Relaxed structures from a DFT study of Al on Si's site in a stack of amorphous SiO2 between TiN(001) electrodes with 1.7 more O per nm²

They can include metastable forms and reference structures, such as a clean host or a free molecule. Learned potentials proposed many of the starting structures, and made any amorphous part.

A periodic cell (AlN65O92Si43Ti65), relaxed in r2SCAN:
266
Lattice="10.79 0 0 0 10.79 0 -0.142 -1.2255 29.3194" pbc="T T T"
N 4.907 5.162 0.043
N 2.397 6.889 0.036
Ti 4.431 7.318 0.042
N 4.004 9.33 0.044
N 1.551 0.207 0.116
Ti 3.626 0.564 0.082
N 5.747 1.029 0.119
Ti 7.836 1.385 0.121
N 9.931 1.861 0.107
N 3.236 2.693 0.054
Ti 9.584 3.958 0.087
N 0.78 4.348 0.064
N 6.588 7.705 0.119
N 10.692 8.517 0.141
N 8.252 10.176 0.058
Ti 1.199 2.282 0.194
Ti 2.821 4.756 0.157
N 9.035 6.035 0.159
Ti 8.647 8.123 0.215
Ti 10.292 10.605 0.22
N 3.667 0.619 2.144
N 5.342 3.118 2.12
N 2.836 4.781 2.14
Ti 4.942 5.182 2.132
N 6.983 5.598 2.123
N 4.479 7.256 2.135
N 6.141 9.754 2.146
Ti 1.603 0.15 2.207
Ti 5.736 1.04 2.158
N 7.809 1.468 2.152
Ti 9.879 1.898 2.208
N 1.186 2.283 2.164
Ti 3.31 2.693 2.158
N 9.461 3.945 2.15
Ti 0.725 4.398 2.195
Ti 9.045 5.988 2.199
N 0.341 6.436 2.161
Ti 2.417 6.903 2.172
Ti 6.527 7.657 2.19
N 8.64 8.096 2.193
Ti 10.769 8.483 2.224
N 1.998 8.923 2.172
Ti 4.045 9.335 2.154
Ti 8.202 10.19 2.202
N 10.296 10.584 2.199
Ti 7.385 3.536 2.273
Ti 3.678 0.627 4.23
N 1.594 0.201 4.299
N 5.728 1.034 4.275
Ti 7.798 1.429 4.301
N 9.889 1.87 4.321
Ti 1.191 2.283 4.314
N 3.251 2.697 4.266
Ti 5.297 3.121 4.322
N 7.4 3.539 4.288
Ti 9.49 3.957 4.262
N 0.758 4.368 4.299
Ti 2.832 4.778 4.252
N 4.904 5.193 4.265
Ti 6.96 5.619 4.261
N 9.053 6.017 4.308
Ti 0.347 6.438 4.307
N 2.407 6.859 4.29
Ti 4.48 7.264 4.281
N 6.554 7.685 4.297
Ti 8.636 8.096 4.319
N 10.723 8.493 4.306
N 4.071 9.343 4.289
Ti 6.157 9.744 4.295
N 8.218 10.16 4.303
Ti 10.29 10.563 4.302
Ti 1.996 8.924 4.371
N 10.297 -0.215 6.428
Ti 1.626 0.197 6.412
N 3.668 0.637 6.435
Ti 5.721 1.033 6.389
N 7.809 1.461 6.435
Ti 9.882 1.884 6.357
N 1.163 2.281 6.382
Ti 3.217 2.682 6.359
N 5.325 3.128 6.404
Ti 7.441 3.568 6.397
Ti 0.692 4.364 6.415
N 2.825 4.779 6.416
Ti 4.937 5.214 6.393
N 6.975 5.604 6.445
Ti 9.027 5.966 6.415
Ti 2.424 6.86 6.404
N 4.48 7.274 6.437
Ti 6.541 7.654 6.399
N 8.635 8.076 6.422
Ti 10.722 8.484 6.408
Ti 4.085 9.373 6.417
N 6.15 9.751 6.424
Ti 8.203 10.165 6.399
N 9.466 3.924 6.467
N 0.333 6.425 6.462
N 2.007 8.921 6.455
Ti 7.748 1.433 8.426
Ti 1.261 2.284 8.399
N 3.236 2.735 8.394
Ti 5.296 3.14 8.373
N 0.731 4.303 8.448
Ti 2.846 4.766 8.44
Ti 8.624 8.059 8.418
Ti 10.267 10.435 8.448
N 1.605 0.2 8.489
N 5.752 1.066 8.522
N 7.385 3.542 8.523
N 4.881 5.203 8.533
N 9.029 6.02 8.548
N 2.445 6.845 8.508
Ti 4.47 7.274 8.483
N 6.549 7.673 8.458
Ti 2.014 8.95 8.482
N 4.07 9.405 8.498
N 8.235 10.16 8.486
N 10.704 8.475 8.552
Ti 6.168 9.771 8.598
Ti 3.71 0.705 8.748
Ti 0.372 6.436 8.662
Ti 6.908 5.637 8.786
Ti 9.388 4.082 8.862
N 9.829 1.773 9.023
O 6.334 9.62 10.445
O 1.154 2.082 10.519
O 0.618 6.062 10.468
O 3.64 1.422 10.575
Si 10.431 1.447 10.604
O 6.829 5.836 10.622
O 10.498 -0.225 10.668
O 9.332 4.138 10.736
O 2.646 4.088 10.857
O 4.177 8.03 10.887
O 1.781 8.792 10.906
Si 2.604 2.445 11.255
Si 1.529 5.202 11.469
Si 5.444 8.93 11.547
Si 0.672 9.705 11.709
O 8.542 7.534 11.782
Si 2.845 7.869 11.83
O 9.85 2.01 11.993
Si 7.171 6.641 11.967
O 2.465 6.342 12.139
Si 9.876 3.653 12.187
O 0.577 4.291 12.4
O 6.1 7.752 12.412
O 1.397 0.047 12.537
O 4.917 10.075 12.545
O 10.706 8.673 12.637
O 2.509 2.278 12.866
Si 9.371 7.932 13.133
O 7.289 5.691 13.262
O 3.027 8.548 13.28
O 9.099 3.943 13.564
Si 2.01 0.973 13.723
O 9.726 6.511 13.83
Si 4.078 9.666 13.874
O 8.594 8.923 14.142
Si 8.595 5.366 14.163
O 3.263 0.18 14.364
O 0.858 1.234 14.806
O 5.051 9.035 14.963
O 8.271 5.434 15.73
Si 8.759 9.22 15.759
O 10.046 -0.571 15.952
Si 0.432 0.553 16.253
O 7.264 9.677 16.291
O 9.234 7.822 16.401
Si 5.67 9.202 16.468
O 1.887 0.219 16.898
Si 9.098 6.282 16.872
O 10.47 5.475 17.075
O 4.591 -0.576 17.171
O 10.45 1.613 17.175
O 5.673 7.758 17.205
Si 3.055 -0.496 17.829
O 2.421 8.864 18.046
O 1.872 5.952 18.319
O 8.391 6.369 18.308
Si 0.528 5.138 18.448
O 0.572 3.522 18.632
Si 10.518 2.153 18.697
Si 5.568 7.344 18.794
O 6.057 5.773 18.953
Al 2.478 7.433 19.008
O 3.343 0.415 19.175
O 8.983 2.263 19.247
O 4.138 7.335 19.434
O 6.402 8.596 19.507
O 0.521 1.082 19.617
O 10.414 5.595 19.744
O 6.923 0.516 19.765
Si 8.941 6.22 19.828
O 6.628 3.17 19.961
Si 7.672 1.92 20.15
Si 6.442 4.787 20.183
O 1.686 7.716 20.549
O 9.013 7.663 20.501
Si 6.402 9.905 20.474
O 7.915 5.286 20.67
Si 3.514 0.268 20.782
O 10.158 -0.855 20.945
Si 0.528 0.269 21.012
O 2.459 5.158 20.982
O 4.884 -0.605 21.053
O 2.041 -0.255 21.312
O 5.297 5.015 21.299
Si 9.046 8.904 21.501
Si 1.98 6.624 21.643
O 7.557 9.563 21.598
O 3.715 1.645 21.667
O 8.177 1.719 21.703
Si 3.82 5.19 21.904
O 0.024 1.279 22.192
O 3.414 6.661 22.528
O 0.73 6.505 22.653
Si 9.365 1.652 22.799
O 3.674 4.004 22.984
O 9.557 8.379 22.959
Si 3.689 2.409 23.089
O 9.09 5.828 23.214
O 9.517 3.146 23.411
Si 10.216 6.978 23.435
O 7.087 4.063 23.737
O 5.121 2.127 23.879
Si 8.666 4.436 23.884
O 9.053 0.572 24.019
O 2.33 2.067 23.95
Si 6.107 3.137 24.652
O -0.083 7.18 24.986
O 3.873 0.11 25.112
O 1.765 9.192 25.07
Si 1.446 2.177 25.289
O 9.047 4.687 25.443
Si 9.704 0.22 25.474
O 0.322 1.034 25.505
O 5.138 4.136 25.507
O 4.131 8.226 25.549
O 0.686 3.574 25.555
O 6.296 6.589 25.589
O 7.11 2.407 25.707
Si 3.209 9.519 25.677
Si 0.532 8.41 25.82
O 10.107 9.5 25.937
Si 10.212 4.147 26.392
Si 5.803 5.257 26.426
Si 5.295 7.569 26.423
O 2.506 1.968 26.53
Si 3.737 0.915 26.553
O 8.621 0.616 26.652
Si 7.965 2.081 27.027
O 3.237 -0.566 27.245
O 9.395 2.952 27.244
O 4.653 6.195 27.249
O 1.223 7.955 27.229
O 4.989 1.561 27.27
O 6.891 4.635 27.397
O -0.021 5.214 27.431
O 5.997 8.596 27.396
N 7.378 2.128 28.682
Ti 1.719 7.725 29.011
Ti 5.114 1.843 29.151
Ti 6.844 4.496 29.271
Ti 0.194 5.243 29.265
Ti 6.067 8.535 29.278

A periodic cell (N65O92Si44Ti65), relaxed in HSE06:
266
Lattice="10.79 0 0 0 10.79 0 -0.142 -1.2255 29.3194" pbc="T T T"
Ti 6.994 5.778 0.009
Ti 0.328 6.471 0.019
Ti 6.237 9.74 0.028
N 1.535 0.199 0.145
Ti 3.625 0.55 0.145
N 3.224 2.684 0.062
Ti 9.603 3.914 0.125
N 0.77 4.331 0.097
N 4.887 5.158 0.078
N 2.383 6.902 0.058
Ti 4.364 7.322 0.083
N 6.589 7.706 0.148
N 3.966 9.317 0.07
N 8.251 10.182 0.067
N 5.745 1.027 0.151
Ti 7.787 1.364 0.164
N 9.928 1.86 0.153
Ti 1.22 2.288 0.237
Ti 2.803 4.739 0.208
N 9.014 6.035 0.181
N 10.685 8.52 0.169
Ti 8.649 8.152 0.253
Ti 10.267 10.609 0.282
N 5.328 3.116 2.14
N 9.442 3.941 2.149
N 6.975 5.598 2.123
N 4.472 7.246 2.141
Ti 1.616 0.13 2.228
N 3.663 0.62 2.159
Ti 5.703 1.034 2.177
N 7.794 1.467 2.174
N 1.176 2.28 2.181
Ti 3.305 2.694 2.169
Ti 0.687 4.398 2.224
N 2.823 4.777 2.16
Ti 4.953 5.181 2.153
Ti 9.019 5.969 2.223
N 0.324 6.428 2.164
Ti 2.413 6.912 2.205
Ti 6.506 7.636 2.219
N 8.634 8.094 2.21
N 1.981 8.919 2.187
Ti 4.018 9.331 2.179
N 6.127 9.75 2.158
Ti 8.189 10.197 2.217
N 10.286 10.585 2.223
Ti 9.869 1.915 2.253
Ti 7.376 3.535 2.295
Ti -0.009 8.477 2.253
Ti 3.68 0.636 4.195
Ti 9.499 3.942 4.242
Ti 2.82 4.748 4.232
Ti 6.949 5.631 4.243
N 1.58 0.201 4.299
N 5.715 1.027 4.271
Ti 7.773 1.398 4.321
N 9.88 1.867 4.321
Ti 1.221 2.28 4.347
N 3.239 2.685 4.273
Ti 5.251 3.131 4.323
N 7.389 3.537 4.29
N 0.749 4.363 4.308
N 4.889 5.192 4.253
N 9.049 6.016 4.303
Ti 0.341 6.451 4.28
N 2.388 6.866 4.292
Ti 4.446 7.25 4.276
N 6.539 7.685 4.292
Ti 8.629 8.129 4.344
N 10.714 8.491 4.3
N 4.059 9.341 4.292
Ti 6.181 9.725 4.272
N 8.207 10.161 4.312
Ti 10.248 10.544 4.278
Ti 1.971 8.947 4.406
Ti 9.849 1.888 6.327
Ti 3.2 2.659 6.35
N 10.277 -0.217 6.427
Ti 1.634 0.183 6.39
N 3.664 0.646 6.426
Ti 5.731 1.044 6.384
N 7.792 1.457 6.408
N 1.142 2.278 6.373
N 5.317 3.122 6.376
Ti 7.449 3.568 6.367
Ti 0.659 4.372 6.396
N 2.815 4.771 6.402
Ti 4.948 5.197 6.364
N 6.962 5.604 6.439
Ti 8.995 5.949 6.376
N 0.325 6.422 6.449
Ti 2.433 6.88 6.363
N 4.472 7.265 6.407
Ti 6.514 7.647 6.368
N 8.625 8.068 6.394
Ti 10.726 8.479 6.385
N 1.998 8.916 6.439
Ti 4.062 9.379 6.387
N 6.145 9.749 6.407
Ti 8.177 10.158 6.383
N 9.46 3.923 6.459
Ti 5.267 3.154 8.331
Ti 7.735 1.417 8.383
Ti 1.286 2.265 8.355
N 3.24 2.738 8.386
N 0.723 4.299 8.407
Ti 2.839 4.758 8.384
Ti 4.468 7.231 8.411
N 6.528 7.671 8.423
Ti 8.618 8.067 8.363
Ti 2.005 8.974 8.414
Ti 10.232 10.414 8.425
N 1.592 0.197 8.466
N 5.739 1.059 8.5
N 7.387 3.544 8.479
N 4.874 5.21 8.509
N 9.027 6.015 8.513
N 2.442 6.843 8.453
N 10.696 8.475 8.534
N 4.063 9.402 8.461
N 8.221 10.158 8.467
Ti 0.371 6.451 8.611
Ti 6.147 9.748 8.557
Ti 3.733 0.727 8.714
Ti 6.899 5.643 8.729
Ti 9.379 4.114 8.796
N 9.812 1.761 8.992
O 0.648 6.064 10.419
O 6.306 9.604 10.411
O 1.145 2.094 10.493
O 3.63 1.419 10.562
Si 10.421 1.463 10.56
O 6.834 5.843 10.588
O 10.493 -0.209 10.655
O 9.337 4.142 10.681
O 2.65 4.09 10.856
O 4.132 8.044 10.893
O 1.737 8.779 10.939
Si 2.598 2.447 11.219
Si 1.529 5.206 11.434
Si 5.417 8.921 11.507
Si 0.644 9.722 11.699
O 8.512 7.552 11.784
Si 2.812 7.865 11.833
Si 7.145 6.643 11.927
O 9.848 2.022 11.96
Si 9.876 3.664 12.119
O 2.44 6.341 12.156
O 0.566 4.309 12.37
O 6.071 7.746 12.382
O 1.384 0.043 12.546
O 4.918 10.07 12.527
O 10.646 8.744 12.662
O 2.502 2.281 12.843
Si 9.331 7.965 13.118
O 7.275 5.718 13.253
O 3.012 8.546 13.29
O 9.099 3.969 13.505
Si 2.021 0.979 13.69
O 9.704 6.559 13.837
Si 4.064 9.671 13.832
Si 8.599 5.379 14.107
O 8.548 8.944 14.15
O 3.271 0.188 14.351
O 0.901 1.224 14.825
O 5.03 9.051 14.947
O 8.329 5.417 15.7
Si 8.723 9.252 15.742
O 9.992 -0.524 15.972
Si 0.424 0.547 16.232
O 7.231 9.706 16.3
O 9.196 7.866 16.419
Si 5.657 9.196 16.423
Si 9.118 6.307 16.811
O 1.832 0.072 16.919
O 10.553 5.6 17.043
O 4.537 -0.67 17.199
O 10.538 1.657 17.173
O 5.693 7.74 17.154
Si 3.027 -0.537 17.843
O 2.395 8.78 18.13
O 1.888 6.095 18.337
O 8.411 6.305 18.255
Si 0.523 5.22 18.429
O 0.572 3.612 18.615
Si 10.546 2.205 18.685
Si 5.596 7.336 18.723
O 6.073 5.795 18.953
Si 2.529 7.432 18.998
O 3.305 0.366 19.177
O 8.999 2.278 19.201
O 4.09 7.243 19.257
O 6.299 8.604 19.497
O 0.547 1.162 19.633
O 6.911 0.541 19.737
O 10.457 5.713 19.722
Si 8.948 6.271 19.78
O 6.67 3.197 19.938
Si 7.698 1.932 20.125
Si 6.484 4.803 20.177
Si 6.381 -0.855 20.448
O 1.847 7.695 20.446
O 8.985 7.742 20.383
O 7.949 5.331 20.641
Si 3.495 0.282 20.799
O 10.165 -0.828 20.909
O 2.495 5.164 20.941
O 4.867 -0.594 21.032
Si 0.519 0.312 21.012
O 2.022 -0.256 21.298
O 5.32 5.036 21.267
Si 9.038 8.932 21.452
O 7.545 9.576 21.54
Si 2.024 6.607 21.621
O 3.71 1.641 21.682
O 8.211 1.725 21.659
Si 3.852 5.171 21.892
O 0.027 1.306 22.187
O 0.715 6.617 22.512
O 3.439 6.657 22.486
Si 9.366 1.67 22.801
O 3.678 3.998 22.949
O 9.521 8.364 22.887
Si 3.715 2.404 23.122
O 9.149 5.814 23.211
O 9.519 3.161 23.391
Si 10.227 7.001 23.41
O 7.118 4.082 23.766
O 5.165 2.163 23.858
Si 8.696 4.444 23.927
O 9.046 0.568 23.973
O 2.361 2.09 23.968
Si 6.137 3.154 24.692
O -0.002 7.209 24.912
O 1.818 9.2 25.082
O 3.907 0.127 25.159
Si 1.458 2.174 25.309
Si 9.714 0.221 25.434
O 0.327 1.033 25.42
O 5.15 4.152 25.508
O 9.1 4.697 25.462
O 0.696 3.565 25.57
O 6.3 6.583 25.644
O 4.169 8.234 25.569
O 7.135 2.409 25.721
Si 3.253 9.528 25.718
Si 0.57 8.429 25.814
O 10.121 9.494 25.837
Si 10.239 4.139 26.447
O 2.488 1.935 26.55
Si 5.794 5.253 26.479
Si 5.305 7.567 26.483
O 8.655 0.618 26.605
Si 3.745 0.912 26.617
Si 7.985 2.06 27.052
O 1.19 7.971 27.234
O 3.248 -0.575 27.273
O 4.979 1.587 27.313
O 9.411 2.938 27.257
O 4.64 6.192 27.278
O 6.867 4.61 27.438
O 0.003 5.195 27.478
O 5.995 8.59 27.451
N 7.409 2.065 28.684
Ti 1.684 7.73 29.033
Ti 5.071 1.858 29.217

A periodic cell (AlN65O92Si43Ti65, net moment 0.2 μB), relaxed in HSE06:
266
Lattice="10.79 0 0 0 10.79 0 -0.142 -1.2255 29.3194" pbc="T T T"
Ti 7.004 5.779 0.007
Ti 0.323 6.463 0.007
Ti 6.248 9.736 0.026
Ti 3.628 0.551 0.14
N 3.231 2.674 0.08
Ti 9.61 3.91 0.125
N 0.776 4.325 0.104
N 4.894 5.145 0.087
N 2.394 6.897 0.069
Ti 4.352 7.322 0.068
N 3.964 9.309 0.076
N 8.257 10.175 0.067
N 1.538 0.193 0.152
N 5.75 1.026 0.155
Ti 7.796 1.36 0.164
N 9.933 1.856 0.162
Ti 1.218 2.278 0.235
Ti 2.809 4.722 0.213
N 9.022 6.033 0.193
N 6.599 7.703 0.165
N 10.691 8.513 0.181
Ti 8.658 8.149 0.258
Ti 10.267 10.603 0.285
N 5.331 3.11 2.145
N 6.981 5.59 2.124
N 4.477 7.238 2.137
Ti 1.621 0.119 2.232
N 3.67 0.613 2.159
Ti 5.711 1.036 2.178
N 7.801 1.463 2.179
N 1.183 2.272 2.178
Ti 3.309 2.683 2.184
N 9.449 3.936 2.151
Ti 0.696 4.394 2.229
N 2.828 4.768 2.163
Ti 4.957 5.172 2.151
Ti 9.026 5.964 2.233
N 0.332 6.422 2.169
Ti 2.414 6.906 2.222
Ti 6.509 7.629 2.231
N 8.64 8.088 2.215
N 1.988 8.912 2.204
Ti 4.022 9.323 2.185
N 6.131 9.745 2.163
Ti 8.195 10.192 2.217
N 10.292 10.58 2.229
Ti 9.871 1.909 2.262
Ti 7.383 3.527 2.302
Ti 0.003 8.473 2.264
Ti 3.689 0.633 4.195
Ti 9.504 3.931 4.243
Ti 2.823 4.739 4.223
Ti 6.958 5.628 4.241
N 1.584 0.196 4.304
N 5.722 1.02 4.278
Ti 7.78 1.386 4.33
N 9.887 1.858 4.327
N 3.246 2.678 4.277
Ti 5.259 3.13 4.347
N 7.396 3.531 4.294
N 0.755 4.356 4.316
N 4.895 5.186 4.262
N 9.054 6.01 4.312
Ti 0.345 6.443 4.293
N 2.394 6.858 4.299
Ti 4.453 7.239 4.299
N 6.543 7.68 4.297
N 10.719 8.485 4.308
N 4.065 9.335 4.298
Ti 6.188 9.716 4.268
N 8.213 10.155 4.319
Ti 10.25 10.539 4.28
Ti 1.224 2.272 4.358
Ti 8.631 8.128 4.355
Ti 1.979 8.947 4.416
Ti 9.852 1.879 6.335
N 10.282 -0.222 6.436
Ti 1.644 0.172 6.396
N 3.671 0.641 6.427
Ti 5.736 1.034 6.392
N 7.796 1.452 6.414
N 1.149 2.271 6.38
Ti 3.212 2.651 6.351
N 5.326 3.114 6.386
Ti 7.457 3.563 6.376
Ti 0.656 4.366 6.403
N 2.822 4.764 6.419
Ti 4.959 5.187 6.366
N 6.967 5.599 6.44
Ti 9.004 5.941 6.377
Ti 2.437 6.875 6.366
N 4.476 7.258 6.425
Ti 6.522 7.639 6.37
N 8.63 8.061 6.404
Ti 10.733 8.475 6.392
Ti 4.064 9.379 6.395
N 6.152 9.743 6.413
Ti 8.181 10.153 6.394
N 9.465 3.914 6.462
N 0.329 6.415 6.459
N 2.004 8.908 6.454
Ti 5.273 3.153 8.337
Ti 7.748 1.401 8.389
Ti 1.292 2.259 8.36
N 3.246 2.73 8.388
N 0.735 4.292 8.405
Ti 2.838 4.743 8.405
Ti 4.47 7.216 8.429
N 6.532 7.665 8.427
Ti 8.623 8.066 8.373
Ti 2.01 8.976 8.435
Ti 10.236 10.408 8.44
N 1.602 0.189 8.47
N 5.745 1.05 8.502
N 7.395 3.543 8.488
N 4.878 5.206 8.508
N 9.027 6.005 8.513
N 2.448 6.833 8.459
N 10.7 8.467 8.538
N 4.07 9.404 8.462
N 8.224 10.151 8.475
Ti 0.375 6.444 8.625
Ti 6.149 9.737 8.583
Ti 3.736 0.728 8.744
Ti 9.371 4.098 8.832
Ti 6.916 5.647 8.763
N 9.819 1.761 8.99
O 0.639 6.051 10.414
O 6.306 9.596 10.415
O 1.149 2.09 10.482
O 10.497 -0.218 10.638
O 3.63 1.422 10.557
Si 10.429 1.454 10.567
O 6.843 5.843 10.587
O 9.338 4.131 10.688
O 2.646 4.087 10.838
O 4.147 8.033 10.875
O 1.763 8.792 10.906
Si 2.593 2.445 11.231
Si 1.529 5.203 11.439
Si 5.42 8.914 11.526
Si 0.657 9.713 11.693
O 8.514 7.55 11.776
Si 2.826 7.873 11.824
Si 7.159 6.639 11.945
O 9.844 2.016 11.953
Si 9.873 3.654 12.144
O 2.445 6.345 12.126
O 0.567 4.297 12.36
O 6.07 7.73 12.381
O 1.378 0.054 12.521
O 4.917 10.064 12.527
O 10.674 8.692 12.614
O 2.494 2.278 12.84
Si 9.347 7.951 13.121
O 7.279 5.687 13.236
O 3.022 8.548 13.272
O 9.094 3.955 13.515
Si 2.002 0.975 13.702
O 9.706 6.527 13.805
Si 4.075 9.669 13.856
Si 8.591 5.37 14.13
O 8.586 8.947 14.131
O 3.261 0.186 14.329
O 0.861 1.23 14.793
O 5.046 9.053 14.953
O 8.288 5.428 15.7
Si 8.751 9.238 15.747
O 10.041 -0.561 15.949
Si 0.434 0.557 16.242
O 7.258 9.697 16.276
O 9.219 7.832 16.373
Si 5.664 9.224 16.455
Si 9.108 6.29 16.835
O 1.886 0.221 16.887
O 10.492 5.509 17.038
O 4.584 -0.558 17.156
O 10.46 1.625 17.157
O 5.669 7.785 17.194
Si 3.057 -0.473 17.829
O 2.422 8.894 18.073
O 1.882 5.973 18.302
O 8.399 6.36 18.267
Si 0.537 5.162 18.415
O 0.567 3.547 18.598
Si 10.521 2.176 18.674
Si 5.571 7.373 18.782
O 6.071 5.809 18.944
Al 2.484 7.448 19.008
O 3.358 0.446 19.166
O 8.987 2.282 19.215
O 4.144 7.348 19.42
O 6.397 8.63 19.489
O 0.519 1.111 19.604
O 10.423 5.622 19.705
O 6.933 0.548 19.762
Si 8.953 6.248 19.787
O 6.653 3.208 19.946
Si 7.686 1.952 20.132
Si 6.462 4.824 20.169
O 9.028 7.706 20.427
Si 6.415 9.932 20.46
O 7.932 5.333 20.649
O 1.702 7.706 20.554
Si 3.53 0.298 20.775
O 10.181 -0.835 20.947
O 4.899 -0.576 21.04
Si 0.539 0.298 20.997
O 2.488 5.153 20.983
O 2.053 -0.221 21.291
O 5.322 5.045 21.288
Si 9.065 8.912 21.467
Si 1.994 6.61 21.642
O 7.578 9.576 21.569
O 3.737 1.655 21.685
O 8.204 1.76 21.68
Si 3.848 5.198 21.901
O 0.038 1.309 22.174
O 3.42 6.658 22.529
O 0.734 6.479 22.637
Si 9.381 1.674 22.783
O 9.565 8.352 22.912
O 3.724 4.014 22.982
Si 3.723 2.422 23.104
O 9.099 5.821 23.253
O 9.529 3.152 23.427
Si 10.23 6.969 23.422
O 7.109 4.062 23.796
O 5.145 2.136 23.903
Si 8.687 4.431 23.929
O 9.062 0.581 23.986
O 2.37 2.099 23.976
Si 6.121 3.137 24.697
O -0.053 7.191 24.964
O 1.803 9.181 25.101
O 3.899 0.105 25.16
Si 1.466 2.178 25.3
Si 9.722 0.228 25.434
O 0.338 1.036 25.454
O 5.147 4.134 25.546
O 9.079 4.672 25.484
O 0.705 3.565 25.602
O 4.157 8.219 25.598
O 6.305 6.578 25.661
Si 3.239 9.512 25.716
O 7.108 2.403 25.76
Si 0.541 8.419 25.811
O 10.121 9.507 25.879
Si 10.233 4.13 26.444
Si 5.8 5.245 26.481
Si 5.307 7.561 26.488
O 8.664 0.62 26.626
Si 3.733 0.902 26.598
O 2.494 1.939 26.558
Si 7.987 2.054 27.056
O 1.18 7.966 27.248
O 3.243 -0.579 27.281
O 4.968 1.565 27.325
O 9.408 2.94 27.292
O 4.652 6.186 27.303
O 6.875 4.621 27.46
O -0.006 5.184 27.495
O 5.998 8.579 27.466
N 7.404 2.061 28.703
Ti 1.679 7.738 29.005
Ti 5.086 1.844 29.184
